Relaxed structures from a DFT study of Mo on Ru's site at the basal ⟨a⟩ edge dislocation in Ru (P63/mmc)

They can include metastable forms and reference structures, such as a clean host or a free molecule. Learned potentials proposed many of the starting structures, and made any amorphous part.

The defect in the perfect supercell (MoRu255), relaxed in PBEsol with the first 18 atoms held:
256
Lattice="21.528 0 0 10.764 16.9908 0 0 0 9.3219" pbc="T T T"
Ru 9.419 6.372 0.775
Ru 12.11 6.372 0.775
Ru 20.183 10.619 0.775
Ru 22.874 10.619 0.775
Ru 10.764 0 1.555
Ru 10.764 4.248 1.555
Ru 21.528 12.743 1.555
Ru 10.764 2.124 3.106
Ru 21.528 14.867 3.106
Ru 9.419 6.372 5.436
Ru 12.11 6.372 5.436
Ru 20.183 10.619 5.436
Ru 22.874 10.619 5.436
Ru 10.764 0 6.216
Ru 10.764 4.248 6.216
Ru 21.528 12.743 6.216
Ru 10.764 2.124 7.767
Ru 21.528 14.867 7.767
Ru 1.354 2.13 0.77
Ru 4.04 2.125 0.773
Ru 6.731 2.124 0.773
Ru 9.419 2.124 0.775
Ru 12.109 2.124 0.775
Ru 14.797 2.124 0.774
Ru 17.489 2.125 0.775
Ru 20.176 2.129 0.772
Ru 4.039 6.373 0.774
Ru 6.729 6.372 0.774
Ru 14.801 6.371 0.775
Ru 17.491 6.372 0.774
Ru 20.183 6.371 0.775
Ru 22.874 6.371 0.775
Ru 6.726 10.617 0.774
Ru 9.419 10.619 0.775
Ru 12.11 10.618 0.775
Ru 14.803 10.617 0.774
Ru 17.493 10.618 0.775
Ru 25.564 10.619 0.775
Ru 9.413 14.86 0.771
Ru 12.118 14.861 0.771
Ru 14.805 14.865 0.774
Ru 17.495 14.866 0.774
Ru 20.183 14.867 0.775
Ru 22.873 14.867 0.775
Ru 25.561 14.866 0.774
Ru 28.253 14.865 0.774
Mo 0.001 -0.001 1.555
Ru 2.705 -0.002 1.559
Ru 5.392 0 1.553
Ru 8.073 0 1.555
Ru 13.457 0 1.554
Ru 16.138 -0.001 1.554
Ru 18.826 -0.001 1.56
Ru 5.385 4.248 1.555
Ru 8.075 4.247 1.555
Ru 13.456 4.247 1.555
Ru 16.145 4.248 1.555
Ru 21.529 4.239 1.554
Ru 2.696 4.253 1.558
Ru 18.835 4.253 1.558
Ru 5.383 8.495 1.555
Ru 8.074 8.495 1.555
Ru 10.765 8.498 1.555
Ru 13.457 8.495 1.555
Ru 16.147 8.495 1.555
Ru 18.838 8.495 1.555
Ru 21.529 8.493 1.555
Ru 24.22 8.495 1.556
Ru 8.071 12.736 1.558
Ru 13.46 12.736 1.558
Ru 16.15 12.741 1.555
Ru 18.838 12.743 1.555
Ru 24.219 12.743 1.555
Ru 26.908 12.742 1.555
Ru 10.766 12.75 1.554
Ru 2.691 2.123 3.103
Ru 5.383 2.123 3.105
Ru 8.074 2.125 3.105
Ru 13.455 2.124 3.106
Ru 16.145 2.123 3.106
Ru 18.839 2.123 3.104
Ru 21.529 2.129 3.112
Ru 5.384 6.372 3.105
Ru 8.074 6.371 3.105
Ru 10.765 6.372 3.104
Ru 13.455 6.371 3.106
Ru 16.146 6.371 3.105
Ru 18.838 6.372 3.105
Ru 21.529 6.371 3.105
Ru 24.219 6.372 3.104
Ru 8.074 10.618 3.105
Ru 10.765 10.619 3.105
Ru 13.456 10.618 3.105
Ru 16.148 10.618 3.105
Ru 18.838 10.619 3.105
Ru 21.528 10.619 3.104
Ru 24.219 10.619 3.105
Ru 26.91 10.619 3.105
Ru 10.765 14.861 3.113
Ru 13.455 14.867 3.104
Ru 16.148 14.867 3.105
Ru 18.838 14.866 3.105
Ru 24.219 14.866 3.105
Ru 26.91 14.867 3.105
Ru 29.603 14.867 3.104
Ru 1.359 -0.001 3.89
Ru 4.038 -0.001 3.886
Ru 6.731 -0.001 3.886
Ru 9.42 0 3.886
Ru 12.11 0 3.886
Ru 14.799 0 3.886
Ru 17.493 -0.001 3.887
Ru 20.172 -0.001 3.89
Ru 4.038 4.248 3.885
Ru 6.729 4.247 3.885
Ru 9.42 4.248 3.886
Ru 12.11 4.247 3.886
Ru 14.801 4.247 3.886
Ru 17.492 4.247 3.885
Ru 20.179 4.253 3.885
Ru 22.88 4.253 3.885
Ru 6.728 8.495 3.885
Ru 9.419 8.495 3.885
Ru 12.111 8.495 3.885
Ru 14.802 8.494 3.886
Ru 17.493 8.495 3.886
Ru 20.183 8.495 3.885
Ru 22.875 8.495 3.885
Ru 25.566 8.495 3.886
Ru 9.415 12.736 3.885
Ru 12.115 12.736 3.885
Ru 14.803 12.742 3.885
Ru 17.493 12.742 3.885
Ru 20.184 12.743 3.886
Ru 22.874 12.743 3.886
Ru 25.565 12.743 3.886
Ru 28.256 12.742 3.885
Ru 1.348 2.125 5.436
Ru 4.04 2.124 5.434
Ru 6.73 2.124 5.435
Ru 9.419 2.124 5.436
Ru 12.109 2.124 5.436
Ru 14.799 2.123 5.436
Ru 17.489 2.124 5.435
Ru 20.181 2.125 5.436
Ru 4.038 6.372 5.436
Ru 6.728 6.371 5.435
Ru 14.801 6.371 5.435
Ru 17.491 6.372 5.436
Ru 20.183 6.373 5.436
Ru 22.875 6.374 5.436
Ru 6.727 10.618 5.436
Ru 9.419 10.616 5.436
Ru 12.111 10.616 5.436
Ru 14.802 10.618 5.436
Ru 17.493 10.619 5.435
Ru 25.565 10.619 5.435
Ru 9.418 14.864 5.436
Ru 12.113 14.864 5.436
Ru 14.805 14.865 5.434
Ru 17.494 14.866 5.436
Ru 20.183 14.867 5.436
Ru 22.873 14.867 5.436
Ru 25.563 14.866 5.436
Ru 28.253 14.866 5.435
Ru 0.001 -0.001 6.215
Ru 2.7 -0.001 6.217
Ru 5.388 -0.001 6.215
Ru 8.076 0 6.216
Ru 13.454 -0.001 6.216
Ru 16.143 -0.001 6.215
Ru 18.831 -0.001 6.217
Ru 2.694 4.249 6.215
Ru 5.384 4.247 6.216
Ru 8.075 4.248 6.216
Ru 13.455 4.247 6.216
Ru 16.146 4.247 6.216
Ru 18.836 4.248 6.216
Ru 21.529 4.249 6.215
Ru 5.383 8.495 6.216
Ru 8.074 8.495 6.216
Ru 10.765 8.494 6.216
Ru 13.456 8.494 6.216
Ru 16.147 8.495 6.216
Ru 18.838 8.495 6.216
Ru 21.529 8.496 6.216
Ru 24.22 8.495 6.216
Ru 8.072 12.741 6.215
Ru 10.765 12.74 6.215
Ru 13.458 12.74 6.215
Ru 16.148 12.742 6.216
Ru 18.839 12.742 6.216
Ru 24.219 12.742 6.216
Ru 26.91 12.742 6.216
Ru 2.694 2.127 7.766
Ru 5.383 2.124 7.766
Ru 8.074 2.124 7.765
Ru 13.454 2.124 7.766
Ru 16.146 2.124 7.767
Ru 18.836 2.127 7.767
Ru 21.529 2.122 7.767
Ru 5.383 6.372 7.766
Ru 8.074 6.371 7.766
Ru 10.764 6.371 7.766
Ru 13.455 6.371 7.766
Ru 16.146 6.371 7.766
Ru 18.836 6.373 7.765
Ru 21.529 6.373 7.766
Ru 24.221 6.374 7.765
Ru 8.072 10.617 7.765
Ru 10.765 10.617 7.766
Ru 13.457 10.617 7.765
Ru 16.147 10.618 7.766
Ru 18.838 10.619 7.766
Ru 21.529 10.619 7.766
Ru 24.219 10.619 7.766
Ru 26.91 10.619 7.766
Ru 10.765 14.867 7.767
Ru 13.458 14.863 7.766
Ru 16.147 14.866 7.766
Ru 18.838 14.866 7.765
Ru 24.219 14.867 7.766
Ru 26.911 14.866 7.767
Ru 29.6 14.863 7.767
Ru 1.35 -0.001 8.534
Ru 4.037 -0.001 8.544
Ru 6.731 -0.001 8.546
Ru 9.42 0 8.546
Ru 12.11 0 8.547
Ru 14.799 0 8.546
Ru 17.493 -0.001 8.544
Ru 20.181 -0.001 8.534
Ru 4.038 4.25 8.546
Ru 6.729 4.248 8.546
Ru 9.42 4.248 8.547
Ru 12.11 4.248 8.547
Ru 14.801 4.248 8.547
Ru 17.492 4.249 8.546
Ru 20.186 4.253 8.542
Ru 22.873 4.253 8.541
Ru 6.729 8.494 8.546
Ru 9.42 8.495 8.546
Ru 12.111 8.495 8.546
Ru 14.802 8.494 8.546
Ru 17.493 8.495 8.547
Ru 20.184 8.495 8.546
Ru 22.874 8.495 8.546
Ru 25.566 8.496 8.546
Ru 9.422 12.736 8.541
Ru 12.108 12.736 8.542
Ru 14.803 12.74 8.546
Ru 17.493 12.742 8.546
Ru 20.184 12.743 8.547
Ru 22.874 12.743 8.547
Ru 25.565 12.742 8.547
Ru 28.256 12.74 8.546
